Relaxed structures from a DFT study of P substituting for Ru at the metastable form of the coincidence interface of RuAl(110) with O-terminated α-quartz SiO2(0001)

They can include metastable forms and reference structures, such as a clean host or a free molecule. Learned potentials proposed many of the starting structures, and made any amorphous part.

A periodic cell (Al64PRu63), relaxed in r2SCAN:
128
Lattice="11.9321 0 0 0 11.9321 0 0 0 11.9321" pbc="T T T"
Ru 2.97 2.974 0.004
Ru 5.97 2.986 0.002
Ru 8.964 2.982 0.003
Ru 11.928 2.965 -0.001
Ru 2.982 5.973 0.003
Ru 5.962 5.962 0.001
Ru 8.951 5.972 0.001
Ru 11.93 5.975 0
Ru 8.946 8.949 0.003
Ru 2.981 8.962 0.005
Ru 5.967 8.953 0.002
Ru 2.947 11.93 0
Ru 5.971 11.931 -0.001
Al 1.539 1.546 1.54
Al 4.479 1.494 1.491
Al 7.466 1.485 1.482
Al 1.492 4.481 1.494
Al 4.472 4.473 1.488
Al 7.46 4.478 1.487
Al 10.438 4.482 1.499
Al 1.479 7.471 1.482
Al 4.48 7.46 1.487
Al 7.45 7.453 1.486
Al 10.449 7.469 1.486
Al 4.48 10.441 1.498
Al 7.463 10.448 1.489
Al 10.385 1.561 1.556
Al 1.563 10.38 1.564
Al 10.354 10.358 1.585
Ru 11.928 11.93 2.944
Ru 2.974 0.007 2.973
Ru 5.971 0.003 2.983
Ru 8.96 0.006 2.984
Ru 0.002 2.974 2.974
Ru 2.999 3 3.002
Ru 5.97 2.983 2.982
Ru 8.925 3.004 3.007
Ru 0 5.973 2.984
Ru 2.981 5.971 2.982
Ru 5.963 5.964 2.98
Ru 8.949 5.971 2.987
Ru 3.004 8.924 3.007
Ru 8.916 8.917 3.014
Ru 0.002 8.962 2.985
Ru 5.969 8.95 2.987
Al 1.488 1.492 4.48
Al 4.476 1.49 4.475
Al 7.455 1.49 4.481
Al 10.441 1.497 4.482
Al 1.487 4.475 4.474
Al 4.477 4.478 4.477
Al 7.45 4.482 4.482
Al 10.446 4.473 4.473
Al 7.442 7.445 4.49
Al 1.486 7.458 4.481
Al 4.484 7.45 4.483
Al 10.447 7.46 4.481
Al 1.496 10.443 4.481
Al 4.473 10.448 4.473
Al 7.457 10.449 4.48
Al 10.434 10.437 4.483
Ru 2.984 0.003 5.968
Ru 5.962 0.001 5.964
Ru 8.949 0.003 5.971
Ru 0 2.986 5.971
Ru 2.982 2.983 5.968
Ru 5.964 2.983 5.966
Ru 8.948 2.986 5.971
Ru -0.001 5.962 5.965
Ru 2.98 5.964 5.965
Ru 5.96 5.959 5.963
Ru 8.953 5.964 5.966
Ru 2.986 8.95 5.967
Ru 8.943 8.946 5.97
Ru 0 8.953 5.969
Ru 5.962 8.956 5.965
Ru 11.929 11.931 5.972
Al 7.445 4.486 7.449
Al 4.487 7.446 7.445
Al 7.435 7.439 7.44
Al 1.486 7.453 7.449
Al 1.482 1.485 7.464
Al 4.478 1.49 7.457
Al 7.449 1.489 7.452
Al 10.449 1.49 7.463
Al 1.487 4.478 7.459
Al 4.48 4.481 7.453
Al 10.446 4.477 7.461
Al 10.448 7.454 7.451
Al 1.49 10.449 7.461
Al 4.476 10.448 7.459
Al 7.45 10.449 7.454
Al 10.441 10.443 7.46
Ru 3.002 3.003 8.927
Ru 8.92 3.008 8.923
Ru 2.983 5.971 8.95
Ru 8.946 5.971 8.948
Ru 3.009 8.918 8.918
Ru 5.965 8.947 8.946
Ru 8.909 8.91 8.91
Ru 0.003 8.951 8.946
Ru 2.979 0.007 8.96
Ru 5.966 0.003 8.952
Ru 8.948 0.006 8.951
Ru 0.003 2.981 8.963
Ru 5.967 2.985 8.951
Ru 0.001 5.971 8.952
Ru 5.962 5.964 8.956
Ru 11.927 11.925 9.051
Al 10.332 10.334 10.333
Al 4.478 1.498 10.445
Al 1.553 1.558 10.391
Al 10.37 1.577 10.37
Al 1.497 4.482 10.441
Al 4.469 4.473 10.449
Al 7.459 4.477 10.449
Al 10.435 4.483 10.436
Al 4.477 7.46 10.45
Al 7.449 7.454 10.45
Al 10.446 7.467 10.446
Al 1.583 10.362 10.36
Al 4.479 10.436 10.437
Al 7.46 10.443 10.443
Al 7.463 1.489 10.452
Al 1.485 7.469 10.451
P 11.825 11.782 11.844
Ru 11.925 9.071 11.928
Ru 9.055 11.925 11.927

A periodic cell (Al66O72PRu65Si30), relaxed in r2SCAN with the first 38 atoms held:
234
Lattice="0 8.4365 0 -14.9137 0 0 -0.3775 -0.368 24.6038" pbc="T T T"
Si -12.149 1.539 21.187
Si -7.109 1.477 21.15
Si -4.589 5.694 21.161
Si -9.642 5.775 21.164
Si -2.191 1.655 21.312
Si -14.53 5.957 21.252
O -5.841 2.028 22.003
O -3.254 6.054 22.018
O -13.243 0.809 22.143
O -10.845 1.827 22.109
O -10.687 4.999 22.146
O -5.65 5.104 22.238
O -13.221 6.101 22.187
O -8.434 6.204 22.179
O -8.008 0.705 22.294
O -0.905 1.721 22.322
O -3.345 1.263 22.426
O -0.666 5.483 22.448
Al -5.066 1.272 23.49
Al -14.29 1.354 23.508
Al -2.251 5.518 23.451
Ru -9.938 3.483 23.61
Ru -6.444 3.463 23.625
Al -11.145 5.762 23.739
Ru -9.379 7.643 23.668
Ru -12.75 7.711 23.694
Ru -3.587 7.673 23.72
Al -10.987 1.09 23.755
Al -8.199 1.656 23.828
Ru -0.695 3.489 23.822
Al -8.128 5.328 23.751
Al -14.022 5.457 23.793
Ru -6.732 7.784 23.785
Al -2.129 1.328 23.922
Ru -3.637 3.45 23.909
Al -5.231 5.747 23.873
Ru -0.716 7.587 23.914
Ru -12.616 3.34 23.998
Ru -6.237 1.714 1.112
Ru -12.242 1.817 1.061
Ru -3.234 5.91 1.118
Ru -9.237 5.96 1.146
Ru -0.34 6.013 1.15
Ru -9.254 1.727 1.192
Ru -0.237 1.701 1.206
Ru -3.331 1.759 1.196
Al -7.758 3.843 1.174
Ru -12.211 5.928 1.18
Ru -6.295 5.967 1.188
Al -10.732 8.053 1.169
Al -4.751 8.054 1.214
Al -1.734 3.817 1.298
Al -13.815 3.895 1.325
Al -10.629 3.875 1.316
Al -4.839 3.866 1.256
Al -13.642 8.063 1.273
Al -7.777 8.067 1.271
Al -1.855 8.107 1.292
Al -13.68 1.726 3.333
Al -10.751 1.741 3.31
Al -7.725 1.717 3.305
Al -4.808 1.74 3.319
Al -1.776 1.723 3.308
Ru -12.227 3.842 3.334
Ru -9.214 3.826 3.345
Ru -6.284 3.849 3.306
Ru -3.272 3.828 3.319
Al -10.714 5.943 3.301
Al -4.74 5.941 3.27
Al -13.713 5.959 3.3
Al -7.778 5.965 3.312
Al -1.798 5.957 3.312
Ru -12.192 8.057 3.327
Ru -9.257 8.071 3.336
Ru -6.252 8.051 3.338
Ru -3.3 8.067 3.334
Ru -0.28 8.058 3.331
Ru -0.295 3.839 3.378
Ru -3.277 1.723 5.413
Ru -0.276 1.729 5.432
Al -10.783 3.833 5.415
Al -7.728 3.837 5.431
Al -4.744 3.836 5.379
Ru -9.253 5.926 5.438
Ru -6.235 5.945 5.396
Ru -0.288 5.941 5.403
Ru -12.214 5.957 5.423
Ru -3.269 5.955 5.416
Al -13.703 8.055 5.448
Al -1.777 8.057 5.426
Ru -12.213 1.713 5.461
Ru -9.243 1.738 5.458
Ru -6.253 1.74 5.458
Al -13.674 3.833 5.468
Al -1.791 3.834 5.456
Al -10.705 8.054 5.487
Al -7.758 8.057 5.459
Al -4.767 8.065 5.467
Al -7.718 5.951 7.424
Al -7.734 1.69 7.547
Al -1.795 1.738 7.489
Ru -9.264 3.809 7.52
Ru -6.21 3.829 7.53
Ru -3.298 3.843 7.528
Ru -0.255 3.82 7.545
Al -13.746 5.947 7.471
Al -1.735 5.936 7.516
Al -10.74 5.95 7.534
Al -4.736 5.972 7.486
Ru -0.305 8.059 7.545
Al -13.707 1.721 7.581
Al -10.755 1.701 7.582
Al -4.72 1.705 7.585
Ru -12.2 3.845 7.644
Ru -12.22 8.035 7.591
Ru -3.235 8.046 7.552
Ru -6.233 8.056 7.588
Ru -9.226 8.029 7.66
Ru -7.778 3.91 9.496
Al -1.759 3.924 9.477
Al -13.754 8.081 9.548
Al -4.738 3.752 9.64
Ru -6.196 5.939 9.648
Al -4.697 8.147 9.615
Ru -9.266 1.663 9.733
Al -13.785 3.746 9.716
Al -10.56 3.81 9.698
Ru -12.355 5.88 9.698
Ru -3.275 5.945 9.688
Ru -9.09 5.973 9.676
Al -10.888 8.036 9.735
Al -1.752 7.976 9.662
Al -7.619 8.101 9.736
Ru -3.135 1.736 9.773
Ru -0.428 1.72 9.792
Ru -6.263 1.777 9.761
Ru -0.207 5.928 9.839
Ru -12.249 1.728 9.869
P -4.745 5.907 11.336
Ru -10.733 5.873 11.489
Al -7.71 2.632 11.625
Ru -9.302 7.907 11.605
Ru -11.984 3.779 11.736
Al -13.898 1.235 11.843
Al -4.784 1.562 11.795
Al -1.873 5.702 11.753
Ru -10.664 1.831 11.856
Al -1.27 2.711 11.861
Al -7.425 5.96 11.913
Al -13.52 6.378 12.099
O -4.962 0.111 12.747
O -2.158 4.072 12.711
O -7.448 4.312 12.678
O -14.396 8.105 12.774
O -8.818 2.398 13.043
O -4.451 2.807 12.976
O -13.499 4.746 12.97
O -12.022 6.809 13.045
O -14.749 2.462 13.075
O -1.733 6.749 13.113
O -10.267 0.349 13.189
O -6.998 6.899 13.311
Si -3.416 3.686 13.783
Si -0.746 7.761 13.826
Si -8.322 3.671 13.922
Si -5.936 7.959 13.876
Si -13.972 3.601 14.013
Si -11.229 7.8 14.043
O -1.584 0.6 14.376
O -4.121 4.962 14.446
O -6.794 0.731 14.547
O -9.47 4.649 14.493
O -12.3 0.288 14.827
O -12.795 2.859 14.858
O -2.662 2.891 14.967
O -14.929 4.386 15.043
O -10.286 7.041 15.118
O -14.939 7.068 15.097
O -5.036 7.323 15.088
O -7.4 3.201 15.162
Si -2.053 1.556 15.606
Si -9.615 5.711 15.724
Si -4.489 5.939 15.681
Si -12.25 1.605 15.753
Si -7.002 1.742 15.763
Si -14.612 5.726 15.909
O -10.747 1.858 16.288
O -13.057 5.794 16.323
O -8.166 5.965 16.381
O -0.744 1.94 16.465
O -3.123 6.176 16.527
O -3.148 0.925 16.614
O -5.633 1.9 16.599
O -8.202 1.228 16.72
O -5.607 5.29 16.671
O -10.595 5.134 16.88
O -13.195 1.319 17.029
O -0.602 5.628 17.225
Si -9.643 1.434 17.41
Si -7.021 5.495 17.432
Si -4.471 1.242 17.496
Si -12.031 5.478 17.532
Si -14.672 1.479 17.647
Si -2.137 5.689 17.698
O -4.943 -0.152 18.148
O -10.038 0.043 18.142
O -7.433 4.11 18.175
O -2.532 4.215 18.206
O -0.292 0.088 18.269
O -12.561 4.186 18.341
O -9.569 2.612 18.513
O -11.959 6.744 18.536
O -6.909 6.639 18.574
O -4.167 2.267 18.716
O -14.621 2.591 18.817
O -2.154 6.733 18.936
Si -8.504 3.564 19.267
Si -5.942 7.713 19.281
Si -11.009 7.836 19.267
Si -3.422 3.532 19.357
Si -13.574 3.636 19.468
Si -1.151 7.873 19.469
O -6.797 0.478 19.926
O -11.892 0.589 19.905
O -9.255 4.823 19.927
O -4.433 4.622 19.958
O -14.43 4.842 20.108
O -2.078 0.539 20.181
O -7.821 2.753 20.474
O -10.211 7.128 20.476
O -5.105 7.06 20.485
O -2.483 3.061 20.6
O -15.038 7.319 20.584
O -12.742 2.941 20.652

A periodic cell (Al66O72PRu65Si30), relaxed in r2SCAN with the first 38 atoms held:
234
Lattice="0 8.4365 0 -14.9137 0 0 -0.3775 -0.368 24.6038" pbc="T T T"
Si -12.149 1.539 21.187
Si -7.109 1.477 21.15
Si -4.589 5.694 21.161
Si -9.642 5.775 21.164
Si -2.191 1.655 21.312
Si -14.53 5.957 21.252
O -5.841 2.028 22.003
O -3.254 6.054 22.018
O -13.243 0.809 22.143
O -10.845 1.827 22.109
O -10.687 4.999 22.146
O -5.65 5.104 22.238
O -13.221 6.101 22.187
O -8.434 6.204 22.179
O -8.008 0.705 22.294
O -0.905 1.721 22.322
O -3.345 1.263 22.426
O -0.666 5.483 22.448
Al -5.066 1.272 23.49
Al -14.29 1.354 23.508
Al -2.251 5.518 23.451
Ru -9.938 3.483 23.61
Ru -6.444 3.463 23.625
Al -11.145 5.762 23.739
Ru -9.379 7.643 23.668
Ru -12.75 7.711 23.694
Ru -3.587 7.673 23.72
Al -10.987 1.09 23.755
Al -8.199 1.656 23.828
Ru -0.695 3.489 23.822
Al -8.128 5.328 23.751
Al -14.022 5.457 23.793
Ru -6.732 7.784 23.785
Al -2.129 1.328 23.922
Ru -3.637 3.45 23.909
Al -5.231 5.747 23.873
Ru -0.716 7.587 23.914
Ru -12.616 3.34 23.998
Ru -6.24 1.714 1.11
Ru -12.25 1.816 1.059
Ru -3.24 5.909 1.121
Ru -9.246 5.96 1.142
Ru -9.263 1.727 1.188
Ru -0.247 1.703 1.21
Ru -3.336 1.758 1.195
Al -7.764 3.843 1.168
Ru -12.221 5.927 1.184
Ru -6.297 5.966 1.185
Ru -0.345 6.007 1.154
Al -10.745 8.052 1.159
Al -4.752 8.054 1.207
Al -1.745 3.817 1.303
Al -13.818 3.893 1.333
Al -10.637 3.875 1.318
Al -4.845 3.864 1.26
Al -13.661 8.061 1.268
Al -7.781 8.066 1.263
Al -1.855 8.105 1.288
Al -13.696 1.729 3.328
Al -10.774 1.74 3.296
Al -7.734 1.712 3.291
Al -4.809 1.74 3.312
Al -1.8 1.725 3.313
Ru -12.233 3.847 3.349
Ru -3.289 3.832 3.334
Ru -6.3 3.852 3.316
Al -10.726 5.941 3.297
Al -4.745 5.942 3.269
Al -13.742 5.954 3.315
Al -7.792 5.969 3.295
Al -1.805 5.952 3.321
Ru -12.219 8.052 3.311
Ru -9.278 8.069 3.303
Ru -6.255 8.05 3.313
Ru -3.299 8.062 3.325
Ru -0.3 8.06 3.339
Ru -9.222 3.823 3.352
Ru -0.313 3.834 3.382
Ru -12.243 1.718 5.447
Ru -9.269 1.733 5.415
Ru -6.259 1.732 5.433
Ru -3.304 1.732 5.431
Ru -0.303 1.721 5.432
Al -4.78 3.838 5.415
Ru -12.231 5.937 5.421
Ru -9.265 5.928 5.418
Ru -6.254 5.944 5.372
Ru -3.284 5.945 5.433
Ru -0.325 5.944 5.435
Al -13.724 8.044 5.448
Al -10.757 8.049 5.425
Al -7.78 8.057 5.393
Al -4.754 8.056 5.422
Al -1.813 8.057 5.445
Al -13.715 3.834 5.468
Al -10.76 3.826 5.465
Al -7.752 3.829 5.458
Al -1.809 3.832 5.47
Al -7.718 5.984 7.405
Al -10.774 1.724 7.541
Al -7.771 1.684 7.465
Al -1.816 1.732 7.495
Ru -3.321 3.838 7.545
Al -13.757 5.942 7.486
Al -10.745 5.91 7.53
Al -4.788 5.945 7.488
Ru -9.291 8.027 7.516
Ru -6.239 8.072 7.472
Al -13.751 1.708 7.565
Al -4.762 1.737 7.612
Ru -12.252 3.825 7.614
Ru -9.207 3.826 7.626
Ru -6.274 3.821 7.591
Ru -0.295 3.826 7.56
Al -1.81 5.947 7.606
Ru -12.236 8.031 7.573
Ru -0.339 8.044 7.553
Ru -3.29 8.061 7.572
P -7.689 3.898 9.385
Al -7.751 8.069 9.384
Al -1.818 3.952 9.501
Al -13.766 8.064 9.544
Al -10.702 3.795 9.646
Al -4.832 8.13 9.621
Ru -9.287 1.71 9.662
Al -13.779 3.746 9.716
Al -4.734 3.818 9.688
Ru -12.31 5.901 9.709
Ru -9.123 5.862 9.674
Ru -6.271 5.907 9.668
Ru -3.401 5.973 9.715
Al -10.799 8.028 9.666
Al -1.8 7.959 9.673
Ru -12.279 1.682 9.824
Ru -3.182 1.744 9.797
Ru -0.445 1.719 9.781
Ru -6.386 1.852 9.783
Ru -0.204 5.925 9.83
Ru -10.687 5.869 11.494
Ru -9.135 7.99 11.587
Ru -6.796 8.155 11.581
Al -7.867 2.37 11.672
Ru -12.01 3.735 11.72
Al -1.846 5.725 11.71
Al -13.915 1.258 11.844
Al -4.722 1.688 11.771
Ru -10.735 1.76 11.782
Al -1.313 2.695 11.841
Al -6.569 5.521 12
Al -13.504 6.353 12.073
O -7.348 4.098 12.682
O -2.166 4.088 12.7
O -4.971 0.237 12.805
O -14.388 8.115 12.784
O -4.504 2.896 13.015
O -13.496 4.734 12.96
O -10.292 0.278 13.083
O -8.932 2.376 13.129
O -14.795 2.462 13.079
O -12.007 6.758 13.051
O -1.735 6.753 13.099
O -6.507 6.675 13.332
Si -3.395 3.721 13.785
Si -0.741 7.757 13.821
Si -8.294 3.607 13.944
Si -13.979 3.588 13.993
Si -11.212 7.767 14.02
Si -5.746 7.942 14.025
O -1.596 0.588 14.381
O -4.084 5.028 14.426
O -9.359 4.682 14.485
O -6.824 0.52 14.68
O -12.249 0.274 14.818
O -12.801 2.838 14.839
O -2.668 2.895 14.968
O -14.914 4.387 15.039
O -14.949 7.061 15.105
O -10.219 7.053 15.085
O -7.369 3.096 15.164
O -4.783 7.41 15.2
Si -2.027 1.567 15.604
Si -12.229 1.6 15.734
Si -9.557 5.731 15.717
Si -4.373 5.941 15.731
Si -6.996 1.658 15.812
Si -14.57 5.721 15.899
O -10.725 1.87 16.276
O -13.002 5.793 16.273
O -0.702 1.949 16.437
O -8.107 5.991 16.375
O -3.095 0.948 16.649
O -5.601 1.842 16.591
O -3.002 6.097 16.555
O -5.556 5.327 16.661
O -8.193 1.201 16.783
O -10.548 5.157 16.864
O -13.165 1.307 17.016
O -0.495 5.603 17.262
Si -9.651 1.445 17.426
Si -6.976 5.508 17.435
Si -4.429 1.239 17.517
Si -11.998 5.483 17.506
Si -14.641 1.487 17.631
Si -2.026 5.649 17.746
O -4.885 -0.152 18.185
O -10.052 0.059 18.154
O -7.405 4.123 18.166
O -15.183 0.104 18.267
O -12.533 4.197 18.322
O -2.444 4.185 18.255
O -9.565 2.643 18.505
O -11.952 6.747 18.513
O -6.868 6.649 18.573
O -4.17 2.298 18.713
O -14.593 2.609 18.791
O -2.093 6.72 18.951
Si -8.485 3.579 19.261
Si -5.915 7.725 19.298
Si -11.021 7.835 19.27
Si -3.404 3.543 19.372
Si -13.549 3.65 19.453
Si -1.118 7.891 19.474
O -6.788 0.486 19.918
O -11.908 0.581 19.907
O -4.419 4.653 19.931
O -9.232 4.838 19.921
O -14.413 4.851 20.097
O -2.066 0.555 20.163
O -7.811 2.753 20.46
O -10.22 7.123 20.473
O -5.103 7.073 20.513
O -12.727 2.944 20.636
O -2.499 3.07 20.632
O -15.016 7.336 20.595

A periodic cell (Al66O72PRu65Si30), relaxed in r2SCAN with the first 38 atoms held:
234
Lattice="0 8.4365 0 -14.9137 0 0 -0.3775 -0.368 24.6038" pbc="T T T"
Si -12.149 1.539 21.187
Si -7.109 1.477 21.15
Si -4.589 5.694 21.161
Si -9.642 5.775 21.164
Si -2.191 1.655 21.312
Si -14.53 5.957 21.252
O -5.841 2.028 22.003
O -3.254 6.054 22.018
O -13.243 0.809 22.143
O -10.845 1.827 22.109
O -10.687 4.999 22.146
O -5.65 5.104 22.238
O -13.221 6.101 22.187
O -8.434 6.204 22.179
O -8.008 0.705 22.294
O -0.905 1.721 22.322
O -3.345 1.263 22.426
O -0.666 5.483 22.448
Al -5.066 1.272 23.49
Al -14.29 1.354 23.508
Al -2.251 5.518 23.451
Ru -9.938 3.483 23.61
Ru -6.444 3.463 23.625
Al -11.145 5.762 23.739
Ru -9.379 7.643 23.668
Ru -12.75 7.711 23.694
Ru -3.587 7.673 23.72
Al -10.987 1.09 23.755
Al -8.199 1.656 23.828
Ru -0.695 3.489 23.822
Al -8.128 5.328 23.751
Al -14.022 5.457 23.793
Ru -6.732 7.784 23.785
Al -2.129 1.328 23.922
Ru -3.637 3.45 23.909
Al -5.231 5.747 23.873
Ru -0.716 7.587 23.914
Ru -12.616 3.34 23.998
Ru -6.238 1.716 1.112
Ru -12.244 1.814 1.059
Ru -3.236 5.909 1.112
Ru -9.243 5.959 1.14
Ru -0.338 6.007 1.149
Ru -9.258 1.728 1.187
Ru -0.241 1.703 1.203
Ru -3.336 1.758 1.189
Al -7.758 3.843 1.17
Ru -12.215 5.927 1.183
Ru -6.297 5.968 1.184
Al -10.738 8.052 1.158
Al -4.752 8.054 1.208
Al -1.739 3.817 1.294
Al -13.809 3.893 1.331
Al -10.634 3.874 1.314
Al -4.844 3.865 1.258
Al -13.654 8.061 1.268
Al -7.776 8.066 1.264
Al -1.85 8.105 1.282
Al -13.683 1.727 3.317
Al -10.76 1.74 3.299
Al -7.728 1.714 3.295
Al -4.808 1.739 3.317
Al -1.786 1.723 3.294
Ru -12.218 3.848 3.347
Ru -9.219 3.823 3.343
Ru -6.292 3.849 3.311
Ru -3.277 3.829 3.318
Al -10.709 5.941 3.303
Al -4.741 5.942 3.262
Al -13.731 5.954 3.311
Al -7.793 5.966 3.294
Al -1.788 5.953 3.303
Ru -12.204 8.05 3.31
Ru -6.252 8.049 3.323
Ru -9.271 8.072 3.308
Ru -3.288 8.063 3.316
Ru -0.288 8.059 3.332
Ru -0.306 3.834 3.371
Ru -12.228 1.714 5.431
Ru -9.25 1.728 5.434
Ru -3.274 1.729 5.408
Ru -0.29 1.718 5.412
Al -13.715 3.834 5.442
Al -7.764 3.831 5.447
Al -4.747 3.833 5.383
Ru -12.214 5.935 5.418
Ru -9.246 5.931 5.441
Ru -6.26 5.931 5.359
Ru -3.257 5.943 5.395
Ru -0.313 5.942 5.427
Al -13.713 8.038 5.445
Al -10.736 8.047 5.437
Al -7.786 8.055 5.399
Al -4.729 8.059 5.4
Al -1.798 8.055 5.441
Ru -6.263 1.736 5.458
Al -10.73 3.824 5.463
Al -1.802 3.83 5.465
Al -4.736 5.955 7.392
Ru -6.216 8.048 7.444
Al -13.743 1.695 7.528
Al -10.769 1.72 7.523
Al -7.746 1.708 7.532
Al -4.724 1.719 7.536
Al -1.787 1.728 7.465
Ru -6.232 3.848 7.513
Ru -0.287 3.824 7.546
Al -13.742 5.939 7.486
Al -10.724 5.914 7.542
Al -7.713 5.943 7.484
Ru -12.259 3.822 7.556
Ru -9.18 3.826 7.632
Ru -3.329 3.819 7.559
Al -1.808 5.939 7.582
Ru -12.224 8.018 7.564
Ru -9.265 8.041 7.563
Ru -0.333 8.033 7.552
Ru -3.281 8.066 7.58
Al -7.677 7.986 9.387
Al -10.778 3.809 9.527
Al -1.801 3.975 9.491
Al -13.754 8.041 9.539
Al -4.798 -0.14 9.617
Ru -6.029 5.967 9.619
Ru -9.301 1.694 9.706
Ru -0.369 1.711 9.749
Al -4.79 3.64 9.699
Ru -7.441 3.738 9.705
Al -13.763 3.754 9.676
Ru -12.3 5.895 9.727
Ru -9.131 5.878 9.743
Ru -3.477 5.952 9.678
Al -1.805 7.925 9.674
Al -10.811 7.997 9.691
Ru -12.281 1.664 9.753
Ru -3.053 1.751 9.815
Ru -0.206 5.922 9.807
P -7.276 1.818 10.783
Ru -6.583 -0.095 11.486
Al -9.175 3.68 11.634
Ru -10.669 5.802 11.595
Ru -9.121 8.024 11.559
Ru -12.049 3.72 11.681
Al -1.911 5.724 11.682
Ru -10.909 1.642 11.823
Al -1.323 2.686 11.81
Al -7.21 5.775 11.836
Al -13.855 1.256 11.852
Al -4.381 1.538 11.858
Al -13.514 6.353 12.064
O -2.171 4.093 12.678
O -14.379 8.103 12.769
O -4.785 0.135 12.864
O -7.978 4.557 12.879
O -13.524 4.702 12.912
O -4.464 2.822 13.024
O -10.279 0.193 13.093
O -14.818 2.442 13.059
O -9.335 2.602 13.108
O -12.021 6.719 13.066
O -1.723 6.749 13.067
O -6.555 6.741 13.189
Si -3.384 3.703 13.777
Si -0.732 7.742 13.807
Si -13.987 3.561 13.97
Si -11.208 7.703 14.049
Si -5.739 7.882 13.987
Si -8.552 3.605 14.09
O -1.587 0.562 14.387
O -4.089 4.983 14.439
O -6.809 0.481 14.625
O -12.234 0.227 14.842
O -12.815 2.791 14.804
O -2.62 2.895 14.95
O -7.395 3.006 15.024
O -14.883 4.373 15.038
O -9.607 4.432 14.971
O -14.927 7.036 15.079
O -10.215 6.976 15.096
O -4.869 7.324 15.219
Si -2.029 1.553 15.598
Si -12.238 1.576 15.726
Si -7.013 1.609 15.748
Si -4.396 5.881 15.744
Si -14.557 5.709 15.898
Si -9.602 5.732 15.915
O -10.743 1.86 16.276
O -12.993 5.792 16.313
O -8.088 6.01 16.406
O -0.719 1.933 16.453
O -3.131 0.947 16.615
O -5.641 1.832 16.563
O -3.023 6.085 16.56
O -8.22 1.17 16.728
O -5.554 5.25 16.696
O -13.178 1.303 17.01
O -10.538 5.381 17.18
O -0.506 5.599 17.247
Si -9.664 1.407 17.409
Si -4.461 1.244 17.489
Si -6.968 5.486 17.461
Si -14.649 1.471 17.637
Si -12.074 5.552 17.626
Si -2.033 5.643 17.741
O -10.1 0.01 18.112
O -4.902 -0.144 18.177
O -7.438 4.1 18.162
O -15.185 0.083 18.264
O -2.441 4.178 18.256
O -12.572 4.213 18.37
O -9.562 2.587 18.51
O -6.843 6.614 18.609
O -12.141 6.815 18.634
O -4.192 2.311 18.679
O -14.603 2.579 18.811
O -2.095 6.712 18.951
Si -8.507 3.555 19.264
Si -5.908 7.723 19.305
Si -11.057 7.839 19.275
Si -3.418 3.539 19.36
Si -13.584 3.635 19.485
Si -1.122 7.882 19.476
O -6.792 0.478 19.923
O -11.879 0.633 19.894
O -4.425 4.654 19.929
O -9.244 4.812 19.936
O -14.459 4.834 20.113
O -2.064 0.552 20.165
O -7.815 2.748 20.465
O -10.229 7.111 20.451
O -5.082 7.085 20.52
O -2.519 3.06 20.623
O -15.017 7.336 20.598
O -12.755 2.948 20.673
